Relaxed structures: Fm-3m InTe(100) on Cmcm Pd3S(001)

3 cells of InTe(100) on 3 of Pd3S(001), with [011] along [1-10]; the film is strained by +4.3% and −1.4% in the plane and −0.6% along its normal. The learned potential PET-MAD placed the film on the substrate, for up to three pairs of terminations. DFT then relaxed up to 6 Å on each side of the interface, with the rest of the substrate held and the rest of the film rigid, and the same atoms of each slab alone.

The interface (12 In, 36 Pd, 12 S and 12 Te atoms), relaxed in r2SCAN+rVV10:
72
Lattice="4.5546 0 0 -0.3463 12.9996 0 0 0 35.84" pbc="T T F"
S 3.633 1.27 6.832
S 0.481 5.603 6.832
S 1.883 9.936 6.832
Pd 1.419 1.893 7.087
Pd 3.725 3.571 7.089
Pd 2.821 6.226 7.087
Pd 0.574 7.904 7.089
Pd 4.224 10.559 7.087
Pd 1.976 12.237 7.089
Pd 1.427 4.307 8.502
Pd 2.83 8.64 8.502
Pd -0.322 12.973 8.502
Pd 2.303 0.668 10.075
Pd 0.065 2.351 10.075
S 2.395 2.979 10.096
Pd 3.705 5.002 10.075
Pd 1.468 6.684 10.075
S 3.797 7.312 10.096
Pd 0.554 9.335 10.075
Pd 2.87 11.017 10.075
S 0.646 11.646 10.096
Pd 0 0 11.646
Pd 1.403 4.333 11.646
Pd 2.805 8.666 11.646
Pd 4.111 10.687 13.138
S 3.581 1.328 13.242
Pd 3.647 3.695 13.209
S 0.407 5.726 13.164
Pd 2.728 6.376 13.249
Pd 0.494 8.053 13.241
S 1.797 10.057 13.205
Pd 1.852 12.374 13.241
Pd 1.314 1.997 13.255
Pd 1.412 4.391 14.738
Pd 2.817 8.814 14.818
Pd 4.127 12.891 14.826
Pd 0.03 2.365 16.09
Pd 3.709 5.03 16.226
Pd 1.491 6.755 16.22
Pd 2.238 0.64 16.309
S 2.385 2.982 16.286
S 3.806 7.385 16.272
S 0.571 11.715 16.543
Pd 0.589 9.347 16.613
Pd 2.846 10.992 16.666
Pd 4.347 0.179 18.133
In 0.988 5.055 18.226
Pd 2.963 8.552 18.207
Pd 1.431 2.474 18.464
In 0.755 8.739 19.573
Te 3.213 10.955 19.592
Te 3.732 2.483 19.781
Te 3.234 6.327 19.759
In 1.732 0.165 19.871
Te 1.041 8.666 22.543
Te 1.386 0.091 22.73
In 3.635 2.257 22.747
In 3.502 6.456 22.736
In 3.345 10.843 22.705
Te 1.27 4.365 22.861
Te 3.591 2.239 25.816
Te 3.475 6.572 25.816
Te 3.36 10.905 25.816
In 1.377 0.068 25.976
In 1.261 4.401 25.976
In 1.146 8.734 25.976
In 3.59 2.231 28.835
In 3.474 6.564 28.835
In 3.359 10.897 28.835
Te 1.37 0.07 29.063
Te 1.254 4.403 29.063
Te 1.139 8.737 29.063

The strained slab of Fm-3m InTe(100) alone (12 In and 12 Te atoms), relaxed in r2SCAN+rVV10:
24
Lattice="4.5546 0 0 -0.3463 12.9996 0 0 0 23.04" pbc="T T F"
Te 3.523 2.259 6.667
Te 3.408 6.592 6.667
Te 3.292 10.925 6.667
In 1.304 0.092 6.955
In 1.189 4.425 6.955
In 1.073 8.758 6.955
In 3.519 2.259 9.764
In 3.404 6.592 9.764
In 3.288 10.925 9.764
Te 1.298 0.093 9.946
Te 1.183 4.426 9.946
Te 1.067 8.759 9.946
Te 3.522 2.266 13.046
Te 3.406 6.6 13.046
Te 3.291 10.933 13.046
In 1.308 0.096 13.206
In 1.193 4.429 13.206
In 1.077 8.762 13.206
In 3.521 2.259 16.066
In 3.405 6.592 16.066
In 3.29 10.925 16.066
Te 1.301 0.098 16.293
Te 1.185 4.431 16.293
Te 1.07 8.764 16.293

The interface (12 In, 36 Pd, 12 S and 12 Te atoms), relaxed in r2SCAN+rVV10:
72
Lattice="4.5546 0 0 -0.3463 12.9996 0 0 0 35.84" pbc="T T F"
Pd 1.495 4.212 6.571
Pd 2.898 8.545 6.571
Pd -0.254 12.878 6.571
S 3.591 1.329 7.888
S 0.44 5.662 7.888
S 1.842 9.995 7.888
Pd 1.386 1.92 8.034
Pd 3.707 3.608 8.036
Pd 2.789 6.253 8.034
Pd 0.555 7.942 8.036
Pd 4.192 10.586 8.034
Pd 1.958 12.275 8.036
Pd 1.413 4.323 9.541
Pd 2.816 8.657 9.541
Pd -0.336 12.99 9.541
Pd 2.302 0.662 11.109
Pd 0.067 2.349 11.109
S 2.398 2.972 11.117
Pd 3.704 4.995 11.109
Pd 1.47 6.683 11.109
S 3.801 7.305 11.117
Pd 0.553 9.329 11.109
Pd 2.873 11.016 11.109
S 0.649 11.638 11.117
Pd 0 0 12.671
Pd 1.403 4.333 12.671
Pd 2.805 8.666 12.671
S 3.553 1.392 14.202
S 1.808 10.031 14.215
Pd 4.115 10.645 14.196
Pd 1.891 12.375 14.188
Pd 1.328 2.049 14.265
Pd 3.65 3.718 14.334
S 0.453 5.671 14.282
Pd 2.737 6.332 14.259
Pd 0.48 8.011 14.253
Pd 4.191 12.995 15.7
Pd 2.736 8.667 15.807
Pd 1.419 4.367 15.922
S 0.638 11.612 17.203
Pd 2.265 0.616 17.272
Pd 0.059 2.287 17.346
Pd 3.71 5.007 17.324
Pd 2.884 11.033 17.345
S 3.705 7.335 17.364
Pd 0.511 9.285 17.418
S 2.375 2.97 17.538
Pd 1.473 6.686 17.704
In 2.147 12.148 19.765
Te 0.134 1.251 20.007
Te 0.087 5.308 19.988
In 2.247 7.856 19.968
Te -0.057 9.79 20.092
In 2.347 3.352 20.172
In 0.146 1.066 22.98
In 0.027 5.4 22.985
Te 2.263 7.523 22.986
In -0.105 9.761 23.042
Te 2.135 11.913 22.999
Te 2.372 3.231 23.151
Te 0.147 1.059 26.066
Te 0.032 5.392 26.066
Te -0.084 9.725 26.066
In 2.372 3.221 26.226
In 2.257 7.554 26.226
In 2.142 11.888 26.226
In 0.146 1.052 29.085
In 0.031 5.385 29.085
In -0.085 9.718 29.085
Te 2.365 3.224 29.313
Te 2.25 7.557 29.313
Te 2.134 11.89 29.313
